Relaxed structures from a DFT study of Bi on Cu's site at the coherent twin boundary on (111) in Cu (Fm-3m)

They can include metastable forms and reference structures, such as a clean host or a free molecule. Learned potentials proposed many of the starting structures, and made any amorphous part.

A guest at one site (BiCu191), relaxed in r2SCAN:
192
Lattice="7.5852 -4.3793 0 0 8.7586 0 0 0 33.0426" pbc="T T T"
Cu 5.057 -2.92 2.029
Cu 7.584 -2.916 2.008
Cu 3.79 -0.733 2.008
Cu 6.31 -0.724 2.018
Cu 2.528 1.46 1.994
Cu 5.058 1.464 2.008
Cu 1.26 3.649 2.008
Cu 3.797 3.649 2.008
Cu 6.332 3.656 2.018
Cu 0 5.839 2.029
Cu 2.528 5.827 2.018
Cu 1.267 8.025 2.008
Cu 1.262 0.729 4.048
Cu 3.795 0.729 4.048
Cu 2.528 2.922 4.048
Cu 6.33 -3.639 4.088
Cu 5.043 -1.457 4.088
Cu 7.559 -1.445 4.054
Cu 6.312 0.74 4.088
Cu 5.083 2.934 4.054
Cu 1.26 5.096 4.088
Cu 3.797 5.096 4.088
Cu 0.013 7.301 4.088
Cu 2.528 7.269 4.054
Cu 2.528 -0.069 6.045
Cu 1.204 2.224 6.045
Cu 3.852 2.224 6.045
Cu 6.301 -2.175 6.151
Cu 0.006 0.003 6.155
Cu 5.051 0.003 6.155
Cu 7.563 0.01 6.151
Cu 6.341 2.204 6.151
Cu 2.528 4.372 6.155
Cu 5.079 4.389 6.151
Cu 1.267 6.545 6.151
Cu 3.79 6.545 6.151
Cu 5.057 -2.92 8.255
Cu 7.471 -2.907 8.255
Cu 3.839 -0.835 8.255
Cu 6.31 -0.724 8.255
Bi 2.528 1.46 8.255
Cu 5.171 1.473 8.255
Cu 1.196 3.742 8.255
Cu 3.861 3.742 8.255
Cu 6.332 3.656 8.255
Cu 0 5.839 8.255
Cu 2.528 5.827 8.255
Cu 1.218 7.923 8.255
Cu 6.301 -2.175 10.359
Cu 0.006 0.003 10.355
Cu 5.051 0.003 10.355
Cu 7.563 0.01 10.359
Cu 6.341 2.204 10.359
Cu 2.528 4.372 10.355
Cu 5.079 4.389 10.359
Cu 1.267 6.545 10.359
Cu 3.79 6.545 10.359
Cu 2.528 -0.069 10.465
Cu 1.204 2.224 10.465
Cu 3.852 2.224 10.465
Cu 6.33 -3.639 12.423
Cu 5.043 -1.457 12.423
Cu 6.312 0.74 12.423
Cu 1.26 5.096 12.423
Cu 3.797 5.096 12.423
Cu 0.013 7.301 12.423
Cu 7.559 -1.445 12.456
Cu 1.262 0.729 12.462
Cu 3.795 0.729 12.462
Cu 2.528 2.922 12.462
Cu 5.083 2.934 12.456
Cu 2.528 7.269 12.456
Cu 5.057 -2.92 14.481
Cu 7.584 -2.916 14.502
Cu 3.79 -0.733 14.502
Cu 6.31 -0.724 14.492
Cu 2.528 1.46 14.516
Cu 5.058 1.464 14.502
Cu 1.26 3.649 14.502
Cu 3.797 3.649 14.502
Cu 6.332 3.656 14.492
Cu 0 5.839 14.481
Cu 2.528 5.827 14.492
Cu 1.267 8.025 14.502
Cu 6.318 -2.187 16.548
Cu 7.582 0.002 16.548
Cu 6.324 2.192 16.548
Cu 5.06 4.381 16.548
Cu 1.264 6.565 16.548
Cu 3.792 6.565 16.548
Cu 0.002 0.001 16.554
Cu 2.528 -0.002 16.559
Cu 5.055 0.001 16.554
Cu 1.262 2.191 16.559
Cu 3.794 2.191 16.559
Cu 2.528 4.377 16.554
Cu 6.321 -3.648 18.606
Cu 5.056 -1.46 18.606
Cu 7.583 -1.458 18.607
Cu 1.264 0.73 18.61
Cu 3.793 0.73 18.61
Cu 6.321 0.731 18.606
Cu 2.528 2.92 18.61
Cu 5.059 2.921 18.607
Cu 1.263 5.108 18.606
Cu 3.794 5.108 18.606
Cu 0.001 7.298 18.606
Cu 2.528 7.296 18.607
Cu 5.057 -2.92 20.663
Cu 1.265 -0.731 20.662
Cu 3.792 -0.731 20.662
Cu 6.32 -0.729 20.662
Cu 0 1.46 20.662
Cu 2.528 1.46 20.663
Cu 5.057 1.46 20.662
Cu 1.263 3.649 20.662
Cu 3.793 3.649 20.662
Cu 6.322 3.65 20.662
Cu 0 5.839 20.663
Cu 2.528 5.838 20.662
Cu 3.792 -2.19 22.717
Cu 6.321 -2.189 22.717
Cu 0 0 22.717
Cu 2.528 0 22.716
Cu 5.057 0 22.717
Cu 1.264 2.19 22.716
Cu 3.793 2.19 22.716
Cu 6.321 2.19 22.717
Cu 0 4.379 22.717
Cu 2.528 4.38 22.717
Cu 5.057 4.379 22.717
Cu 1.265 6.569 22.717
Cu 6.321 -3.65 24.776
Cu 2.528 -1.459 24.776
Cu 5.057 -1.46 24.776
Cu 1.264 0.73 24.776
Cu 3.793 0.73 24.776
Cu 6.321 0.729 24.776
Cu 0 2.919 24.776
Cu 2.528 2.92 24.776
Cu 5.056 2.919 24.776
Cu 1.264 5.11 24.776
Cu 3.792 5.11 24.776
Cu -0.001 7.299 24.776
Cu 3.792 -2.19 26.836
Cu 6.321 -2.189 26.836
Cu 0 0 26.836
Cu 2.528 0 26.837
Cu 5.057 0 26.836
Cu 1.264 2.19 26.837
Cu 3.793 2.19 26.837
Cu 6.321 2.19 26.836
Cu 0 4.379 26.836
Cu 2.528 4.38 26.836
Cu 5.057 4.379 26.836
Cu 1.265 6.569 26.836
Cu 5.057 -2.92 28.89
Cu 1.265 -0.731 28.89
Cu 3.792 -0.731 28.89
Cu 6.32 -0.729 28.891
Cu 0 1.46 28.89
Cu 2.528 1.46 28.889
Cu 5.057 1.46 28.89
Cu 1.263 3.649 28.89
Cu 3.793 3.649 28.89
Cu 6.322 3.65 28.891
Cu 0 5.839 28.89
Cu 2.528 5.838 28.891
Cu 6.321 -3.648 30.946
Cu 5.056 -1.46 30.946
Cu 7.583 -1.458 30.946
Cu 1.264 0.73 30.942
Cu 3.793 0.73 30.942
Cu 6.321 0.731 30.946
Cu 2.528 2.92 30.942
Cu 5.059 2.921 30.946
Cu 1.263 5.108 30.946
Cu 3.794 5.108 30.946
Cu 0.001 7.298 30.946
Cu 2.528 7.296 30.946
Cu 6.318 -2.187 33.005
Cu 0.002 0.001 32.999
Cu 2.528 -0.002 32.993
Cu 5.055 0.001 32.999
Cu 7.582 0.002 33.005
Cu 1.262 2.191 32.993
Cu 3.794 2.191 32.993
Cu 6.324 2.192 33.005
Cu 2.528 4.377 32.999
Cu 5.06 4.381 33.005
Cu 1.264 6.565 33.005
Cu 3.792 6.565 33.005

A guest at one site (BiCu191), relaxed in r2SCAN:
192
Lattice="7.5852 -4.3793 0 0 8.7586 0 0 0 33.0426" pbc="T T T"
Cu 5.03 -2.904 1.99
Cu 1.266 -0.731 1.983
Cu 3.785 -0.719 2.024
Cu 6.316 -0.742 2.024
Cu 0 1.462 1.983
Cu 2.555 1.475 1.99
Cu 5.07 1.461 2.024
Cu 1.269 3.637 2.024
Cu 6.319 3.648 1.983
Cu 3.801 3.66 2.024
Cu 0 5.809 1.99
Cu 2.515 5.841 2.024
Cu 6.26 -3.614 3.98
Cu 1.325 0.765 3.98
Cu 0 7.229 3.98
Cu 2.524 -1.457 4.089
Cu 5.036 -1.45 4.091
Cu 3.812 0.743 4.091
Cu 6.323 0.706 4.091
Cu 0 2.915 4.089
Cu 2.55 2.93 4.091
Cu 5.061 2.922 4.089
Cu 1.262 5.086 4.091
Cu 3.773 5.122 4.091
Cu 3.79 -2.188 6.189
Cu 6.261 -2.092 6.187
Bi 0 0 6.186
Cu 2.643 0.003 6.187
Cu 5.057 0 6.187
Cu 6.266 2.089 6.187
Cu 3.795 2.191 6.189
Cu 1.324 2.287 6.187
Cu 0 4.376 6.189
Cu 2.528 4.379 6.187
Cu 4.942 4.382 6.187
Cu 1.319 6.468 6.187
Cu 5.056 -2.919 8.295
Cu 3.81 -0.738 8.291
Cu 6.319 -0.711 8.291
Cu 5.041 1.449 8.291
Cu 2.529 1.46 8.295
Cu 3.775 3.641 8.291
Cu 1.266 3.668 8.291
Cu 0 5.838 8.295
Cu 2.544 5.828 8.291
Cu 1.324 -0.764 8.392
Cu 0 1.528 8.392
Cu 6.262 3.615 8.392
Cu 3.783 -2.184 10.367
Cu 6.305 -2.183 10.384
Cu 0 0 10.392
Cu 2.542 0.011 10.384
Cu 5.057 0 10.368
Cu 1.28 2.196 10.384
Cu 3.803 2.195 10.367
Cu 6.324 2.173 10.384
Cu 0 4.368 10.367
Cu 2.528 4.379 10.368
Cu 5.043 4.39 10.384
Cu 1.262 6.552 10.384
Cu 6.319 -3.648 12.438
Cu 2.525 -1.458 12.432
Cu 5.051 -1.458 12.43
Cu 1.266 0.731 12.438
Cu 3.797 0.734 12.43
Cu 6.323 0.724 12.43
Cu 0 2.915 12.432
Cu 2.534 2.921 12.43
Cu 5.061 2.922 12.432
Cu 1.262 5.103 12.43
Cu 3.788 5.114 12.43
Cu 0 7.297 12.438
Cu 5.055 -2.919 14.488
Cu 1.264 -0.73 14.491
Cu 3.792 -0.729 14.485
Cu 6.32 -0.731 14.485
Cu 0 1.459 14.491
Cu 2.53 1.461 14.488
Cu 5.058 1.46 14.485
Cu 1.265 3.648 14.485
Cu 6.321 3.65 14.491
Cu 3.794 3.651 14.485
Cu 0 5.837 14.488
Cu 2.527 5.839 14.485
Cu 3.792 -2.189 16.542
Cu 6.32 -2.189 16.543
Cu 0 0 16.546
Cu 2.529 0 16.543
Cu 5.057 0 16.541
Cu 1.265 2.19 16.543
Cu 3.793 2.19 16.542
Cu 6.321 2.189 16.543
Cu 0 4.378 16.542
Cu 2.528 4.379 16.541
Cu 5.056 4.379 16.543
Cu 1.264 6.568 16.543
Cu 6.321 -3.649 18.598
Cu 2.529 -1.46 18.598
Cu 5.056 -1.46 18.598
Cu 1.265 0.73 18.598
Cu 3.793 0.73 18.598
Cu 6.321 0.729 18.598
Cu 0 2.92 18.598
Cu 2.529 2.92 18.598
Cu 5.056 2.919 18.598
Cu 1.264 5.109 18.598
Cu 3.792 5.11 18.598
Cu 0 7.298 18.598
Cu 5.056 -2.919 20.653
Cu 1.264 -0.73 20.652
Cu 3.793 -0.73 20.653
Cu 6.321 -0.73 20.653
Cu 0 1.46 20.652
Cu 2.529 1.46 20.653
Cu 5.057 1.46 20.653
Cu 1.264 3.649 20.653
Cu 3.793 3.649 20.653
Cu 6.321 3.649 20.652
Cu 0 5.838 20.653
Cu 2.528 5.839 20.653
Cu 3.793 -2.19 22.707
Cu 6.321 -2.19 22.707
Cu 0 0 22.707
Cu 2.528 0 22.707
Cu 5.057 0 22.708
Cu 1.264 2.189 22.707
Cu 3.793 2.19 22.707
Cu 6.321 2.19 22.707
Cu 0 4.379 22.707
Cu 2.528 4.379 22.708
Cu 5.057 4.38 22.707
Cu 1.264 6.569 22.707
Cu 6.321 -3.649 24.767
Cu 2.529 -1.46 24.767
Cu 5.057 -1.46 24.767
Cu 1.264 0.73 24.767
Cu 3.792 0.73 24.767
Cu 6.321 0.73 24.767
Cu 0 2.92 24.767
Cu 2.529 2.919 24.767
Cu 5.056 2.919 24.767
Cu 1.264 5.109 24.767
Cu 3.793 5.11 24.767
Cu 0 7.299 24.767
Cu 3.792 -2.189 26.828
Cu 6.32 -2.19 26.827
Cu 0 0 26.825
Cu 2.529 0.001 26.827
Cu 5.057 0 26.826
Cu 1.265 2.19 26.827
Cu 3.793 2.19 26.828
Cu 6.321 2.189 26.827
Cu 0 4.379 26.828
Cu 2.528 4.379 26.826
Cu 5.056 4.38 26.827
Cu 1.264 6.568 26.827
Cu 5.054 -2.918 28.882
Cu 1.264 -0.73 28.878
Cu 3.792 -0.729 28.882
Cu 6.32 -0.731 28.882
Cu 0 1.46 28.878
Cu 2.531 1.461 28.882
Cu 5.058 1.459 28.882
Cu 1.265 3.648 28.882
Cu 6.321 3.649 28.878
Cu 3.793 3.651 28.882
Cu 0 5.836 28.882
Cu 2.527 5.839 28.882
Cu 6.319 -3.648 30.929
Cu 2.526 -1.458 30.934
Cu 5.053 -1.458 30.941
Cu 1.266 0.731 30.929
Cu 3.796 0.732 30.941
Cu 6.321 0.726 30.941
Cu 0 2.917 30.934
Cu 2.532 2.921 30.941
Cu 5.059 2.921 30.934
Cu 1.264 5.105 30.941
Cu 3.789 5.112 30.941
Cu 0 7.297 30.929
Cu 3.781 -2.183 32.997
Cu 6.316 -2.19 32.987
Cu 0 0 32.972
Cu 2.53 0.004 32.987
Cu 5.057 0 33.006
Cu 1.269 2.189 32.987
Cu 3.804 2.196 32.997
Cu 6.324 2.186 32.987
Cu 0 4.366 32.997
Cu 2.528 4.379 33.006
Cu 5.055 4.383 32.987
Cu 1.262 6.565 32.987

A guest at one site (BiCu191), relaxed in r2SCAN:
192
Lattice="7.5852 -4.3793 0 0 8.7586 0 0 0 33.0426" pbc="T T T"
Cu 7.524 -2.884 1.914
Cu 2.589 1.495 1.914
Cu 1.264 7.958 1.914
Cu 5.038 -2.907 2.026
Cu 3.789 -0.728 2.024
Cu 6.3 -0.72 2.026
Cu 5.076 1.473 2.026
Cu 1.264 3.645 2.024
Cu 3.813 3.66 2.026
Cu 6.325 3.652 2.024
Cu 0.001 5.816 2.026
Cu 2.527 5.816 2.026
Cu 5.056 -1.459 4.124
Cu 7.527 -1.361 4.124
Bi 1.264 0.73 4.121
Cu 3.907 0.731 4.124
Cu 6.321 0.73 4.124
Cu 7.529 2.82 4.124
Cu 5.058 2.92 4.124
Cu 2.586 3.018 4.124
Cu 1.264 5.108 4.124
Cu 3.793 5.109 4.124
Cu 6.206 5.11 4.124
Cu 2.585 7.199 4.124
Cu 3.812 -2.2 6.222
Cu 6.323 -2.191 6.223
Cu 5.075 -0.012 6.222
Cu 3.791 2.188 6.223
Cu 6.302 2.179 6.222
Cu 0.001 4.401 6.222
Cu 2.528 4.401 6.222
Cu 5.038 4.368 6.222
Cu 1.264 6.571 6.223
Cu 2.589 -0.035 6.326
Cu 1.264 2.26 6.326
Cu 7.524 4.344 6.326
Cu 7.583 -2.918 8.327
Cu 3.816 -0.743 8.324
Cu 6.331 -0.73 8.294
Cu 2.531 1.461 8.327
Cu 5.051 1.451 8.294
Cu 7.58 1.469 8.294
Cu 3.782 3.649 8.294
Cu 6.298 3.636 8.324
Cu 1.264 3.676 8.324
Cu 2.533 5.848 8.294
Cu 5.062 5.83 8.294
Cu 1.264 8.026 8.327
Cu 6.317 -2.187 10.367
Cu 2.531 -0.002 10.377
Cu 5.06 0.001 10.369
Cu 7.582 0.002 10.369
Cu 1.264 2.193 10.377
Cu 3.797 2.192 10.367
Cu 6.32 2.186 10.369
Cu 2.531 4.382 10.369
Cu 5.053 4.381 10.369
Cu 7.582 4.378 10.377
Cu 1.264 6.564 10.367
Cu 3.793 6.565 10.369
Cu 6.32 -3.648 12.425
Cu 5.055 -1.459 12.424
Cu 7.583 -1.459 12.425
Cu 1.264 0.73 12.426
Cu 3.794 0.731 12.425
Cu 6.321 0.73 12.424
Cu 2.53 2.92 12.425
Cu 5.058 2.92 12.424
Cu 1.264 5.107 12.424
Cu 3.793 5.109 12.424
Cu 0.001 7.297 12.425
Cu 2.528 7.297 12.425
Cu 5.056 -2.919 14.48
Cu 1.264 -0.73 14.479
Cu 3.792 -0.73 14.479
Cu 6.32 -0.73 14.48
Cu 0 1.46 14.479
Cu 2.529 1.46 14.479
Cu 5.057 1.46 14.48
Cu 1.264 3.649 14.479
Cu 3.793 3.65 14.48
Cu 6.321 3.65 14.479
Cu 0 5.838 14.48
Cu 2.528 5.838 14.48
Cu 3.793 -2.189 16.534
Cu 6.321 -2.19 16.534
Cu 0 0 16.534
Cu 2.528 0 16.534
Cu 5.057 0 16.534
Cu 1.264 2.19 16.534
Cu 3.792 2.19 16.534
Cu 6.321 2.19 16.534
Cu 0 4.38 16.534
Cu 2.528 4.38 16.534
Cu 5.057 4.379 16.534
Cu 1.264 6.569 16.534
Cu 6.321 -3.649 18.589
Cu 2.529 -1.46 18.589
Cu 5.057 -1.46 18.589
Cu 1.264 0.73 18.589
Cu 3.793 0.73 18.589
Cu 6.321 0.73 18.59
Cu 0 2.92 18.589
Cu 2.529 2.92 18.589
Cu 5.056 2.919 18.589
Cu 1.264 5.11 18.589
Cu 3.793 5.109 18.59
Cu 0 7.299 18.589
Cu 5.057 -2.919 20.644
Cu 1.264 -0.73 20.644
Cu 3.793 -0.73 20.644
Cu 6.321 -0.73 20.644
Cu 0 1.46 20.644
Cu 2.528 1.46 20.644
Cu 5.057 1.46 20.644
Cu 3.793 3.649 20.644
Cu 6.32 3.649 20.644
Cu 1.264 3.65 20.644
Cu 0 5.839 20.644
Cu 2.528 5.839 20.644
Cu 3.793 -2.189 22.698
Cu 6.32 -2.189 22.698
Cu 0 0 22.698
Cu 2.529 0 22.698
Cu 5.057 0 22.698
Cu 1.264 2.19 22.698
Cu 3.793 2.19 22.698
Cu 6.321 2.19 22.698
Cu 0 4.379 22.698
Cu 2.528 4.379 22.698
Cu 5.057 4.379 22.698
Cu 1.264 6.568 22.698
Cu 6.321 -3.649 24.757
Cu 5.056 -1.459 24.759
Cu 7.584 -1.46 24.757
Cu 1.264 0.73 24.756
Cu 3.793 0.731 24.757
Cu 6.321 0.73 24.757
Cu 2.529 2.919 24.757
Cu 5.058 2.92 24.759
Cu 1.264 5.108 24.759
Cu 3.793 5.109 24.757
Cu 0.001 7.298 24.757
Cu 2.528 7.298 24.757
Cu 6.318 -2.188 26.818
Cu 0 0 26.814
Cu 2.528 0 26.814
Cu 5.056 0.001 26.819
Cu 7.584 -0.001 26.819
Cu 1.264 2.189 26.814
Cu 3.795 2.191 26.818
Cu 6.322 2.189 26.819
Cu 2.529 4.378 26.819
Cu 5.057 4.381 26.819
Cu 1.264 6.566 26.818
Cu 3.791 6.569 26.819
Cu 5.053 -2.917 28.876
Cu 7.583 -2.918 28.864
Cu 3.79 -0.728 28.869
Cu 6.317 -0.728 28.876
Cu 2.53 1.461 28.864
Cu 5.06 1.462 28.876
Cu 1.264 3.646 28.869
Cu 3.797 3.651 28.876
Cu 6.324 3.651 28.869
Cu 0 5.835 28.876
Cu 2.528 5.835 28.876
Cu 1.264 8.026 28.864
Cu 6.319 -3.645 30.922
Cu 5.045 -1.453 30.932
Cu 7.581 -1.46 30.922
Cu 1.264 0.73 30.907
Cu 3.794 0.734 30.922
Cu 6.321 0.73 30.941
Cu 2.533 2.919 30.922
Cu 5.069 2.926 30.932
Cu 1.264 5.095 30.932
Cu 3.793 5.109 30.941
Cu 0.003 7.295 30.922
Cu 2.526 7.295 30.922
Cu 6.295 -2.174 32.967
Cu 2.531 -0.001 32.96
Cu 5.049 0.011 33.001
Cu 7.58 -0.012 33.001
Cu 1.264 2.192 32.96
Cu 3.819 2.205 32.967
Cu 6.334 2.191 33.001
Cu 2.533 4.367 33.001
Cu 5.065 4.39 33.001
Cu 7.583 4.378 32.96
Cu 1.264 6.538 32.967
Cu 3.779 6.571 33.001

A guest at one site (BiCu191), relaxed in r2SCAN:
192
Lattice="7.5852 -4.3793 0 0 8.7586 0 0 0 33.0426" pbc="T T T"
Cu 5.057 -2.92 2.059
Cu 7.471 -2.919 2.059
Cu 3.85 -0.829 2.059
Cu 6.321 -0.73 2.059
Bi 2.528 1.46 2.058
Cu 5.171 1.46 2.059
Cu 6.321 3.649 2.059
Cu 1.207 3.749 2.059
Cu 3.85 3.749 2.059
Cu 0 5.839 2.059
Cu 2.528 5.839 2.059
Cu 1.207 7.929 2.059
Cu 2.528 -1.456 4.159
Cu 5.077 -1.47 4.157
Cu 6.34 0.718 4.157
Cu 0.003 2.918 4.159
Cu 5.054 2.918 4.159
Cu 7.565 2.909 4.157
Cu 1.265 5.132 4.157
Cu 3.791 5.132 4.157
Cu 6.302 5.097 4.157
Cu 1.204 0.695 4.266
Cu 3.853 0.695 4.266
Cu 2.528 2.989 4.266
Cu 3.798 -2.178 6.223
Cu 6.328 -2.2 6.223
Cu 6.313 2.179 6.223
Cu 0.013 4.378 6.223
Cu 5.044 4.378 6.223
Cu 1.259 6.581 6.223
Cu 2.528 -0.003 6.262
Cu 5.083 -0.015 6.256
Cu 1.262 2.191 6.262
Cu 3.795 2.191 6.262
Cu 2.528 4.409 6.256
Cu 7.559 4.364 6.256
Cu 5.057 -2.92 8.289
Cu 7.584 -2.923 8.306
Cu 3.796 -0.73 8.306
Cu 6.331 -0.736 8.297
Cu 2.528 1.46 8.319
Cu 5.058 1.456 8.306
Cu 6.311 3.644 8.297
Cu 1.266 3.652 8.306
Cu 3.79 3.652 8.306
Cu 0 5.839 8.289
Cu 2.528 5.85 8.297
Cu 1.261 8.029 8.306
Cu 6.319 -2.19 10.359
Cu 2.528 -0.002 10.366
Cu 5.059 -0.001 10.361
Cu 7.584 0.002 10.359
Cu 1.262 2.191 10.366
Cu 3.795 2.191 10.366
Cu 6.323 2.19 10.359
Cu 2.528 4.382 10.361
Cu 5.058 4.381 10.359
Cu 7.583 4.378 10.361
Cu 1.263 6.567 10.359
Cu 3.794 6.567 10.359
Cu 6.321 -3.649 12.416
Cu 5.056 -1.46 12.416
Cu 7.583 -1.459 12.415
Cu 1.264 0.73 12.416
Cu 3.793 0.73 12.416
Cu 6.321 0.73 12.416
Cu 2.528 2.92 12.416
Cu 5.059 2.921 12.415
Cu 1.264 5.109 12.416
Cu 3.793 5.109 12.416
Cu 0 7.299 12.416
Cu 2.528 7.297 12.415
Cu 5.057 -2.92 14.472
Cu 1.264 -0.73 14.47
Cu 3.792 -0.73 14.47
Cu 6.321 -0.73 14.47
Cu 0 1.46 14.47
Cu 2.528 1.46 14.469
Cu 5.057 1.46 14.47
Cu 1.264 3.649 14.47
Cu 3.793 3.649 14.47
Cu 6.321 3.65 14.47
Cu 0 5.839 14.472
Cu 2.528 5.839 14.47
Cu 3.792 -2.189 16.525
Cu 6.321 -2.189 16.525
Cu 0 0 16.525
Cu 2.528 0 16.525
Cu 5.057 0 16.525
Cu 1.265 2.189 16.525
Cu 3.792 2.189 16.525
Cu 6.32 2.19 16.525
Cu 0 4.379 16.525
Cu 2.528 4.38 16.525
Cu 5.057 4.379 16.525
Cu 1.265 6.569 16.525
Cu 6.321 -3.65 18.58
Cu 2.528 -1.46 18.58
Cu 5.057 -1.46 18.58
Cu 1.264 0.73 18.58
Cu 3.793 0.73 18.58
Cu 6.321 0.729 18.58
Cu 0 2.919 18.58
Cu 2.528 2.92 18.58
Cu 5.057 2.919 18.58
Cu 1.265 5.11 18.58
Cu 3.792 5.11 18.58
Cu -0.001 7.299 18.58
Cu 5.057 -2.92 20.634
Cu 1.264 -0.73 20.635
Cu 3.793 -0.73 20.635
Cu 6.321 -0.73 20.635
Cu -0.001 1.46 20.635
Cu 2.528 1.46 20.635
Cu 5.057 1.46 20.635
Cu 6.321 3.649 20.635
Cu 1.264 3.65 20.635
Cu 3.793 3.65 20.635
Cu 0 5.839 20.634
Cu 2.528 5.84 20.635
Cu 3.792 -2.19 22.689
Cu 6.32 -2.189 22.689
Cu -0.001 0 22.689
Cu 2.528 -0.001 22.688
Cu 5.058 0 22.689
Cu 1.263 2.19 22.688
Cu 3.793 2.19 22.688
Cu 6.321 2.19 22.689
Cu -0.001 4.379 22.689
Cu 2.528 4.38 22.689
Cu 5.057 4.379 22.689
Cu 1.264 6.568 22.689
Cu 6.321 -3.648 24.749
Cu 5.055 -1.46 24.749
Cu 7.583 -1.458 24.749
Cu 1.264 0.73 24.745
Cu 3.792 0.73 24.745
Cu 6.32 0.731 24.749
Cu 2.528 2.919 24.745
Cu 5.059 2.921 24.749
Cu 1.263 5.108 24.749
Cu 3.794 5.108 24.749
Cu 0.001 7.299 24.749
Cu 2.528 7.296 24.749
Cu 6.317 -2.187 26.812
Cu 0.003 0.002 26.806
Cu 2.528 -0.002 26.801
Cu 5.054 0.002 26.806
Cu 7.581 0.002 26.812
Cu 1.262 2.191 26.801
Cu 3.795 2.191 26.801
Cu 6.324 2.192 26.812
Cu 2.528 4.376 26.806
Cu 5.061 4.381 26.812
Cu 1.265 6.565 26.812
Cu 3.792 6.565 26.812
Cu 2.528 1.46 28.843
Cu 5.057 -2.92 28.877
Cu 7.583 -2.915 28.857
Cu 3.79 -0.734 28.857
Cu 6.309 -0.723 28.867
Cu 5.059 1.464 28.857
Cu 1.26 3.649 28.857
Cu 3.797 3.649 28.857
Cu 6.333 3.656 28.867
Cu 0 5.839 28.877
Cu 2.528 5.825 28.867
Cu 1.267 8.025 28.857
Cu 6.329 -3.639 30.937
Cu 5.044 -1.458 30.937
Cu 7.559 -1.445 30.903
Cu 1.262 0.729 30.896
Cu 3.795 0.729 30.896
Cu 6.313 0.74 30.937
Cu 2.528 2.922 30.896
Cu 5.083 2.935 30.903
Cu 1.259 5.097 30.937
Cu 3.798 5.097 30.937
Cu 0.013 7.3 30.937
Cu 2.528 7.269 30.903
Cu 2.528 -0.07 32.893
Cu 1.204 2.225 32.893
Cu 3.853 2.225 32.893
Cu 6.302 -2.177 33.003
Cu 0.004 0.002 33.001
Cu 5.053 0.002 33.001
Cu 7.565 0.01 33.003
Cu 6.34 2.202 33.003
Cu 2.528 4.375 33.001
Cu 5.077 4.389 33.003
Cu 1.266 6.546 33.003
Cu 3.791 6.546 33.003
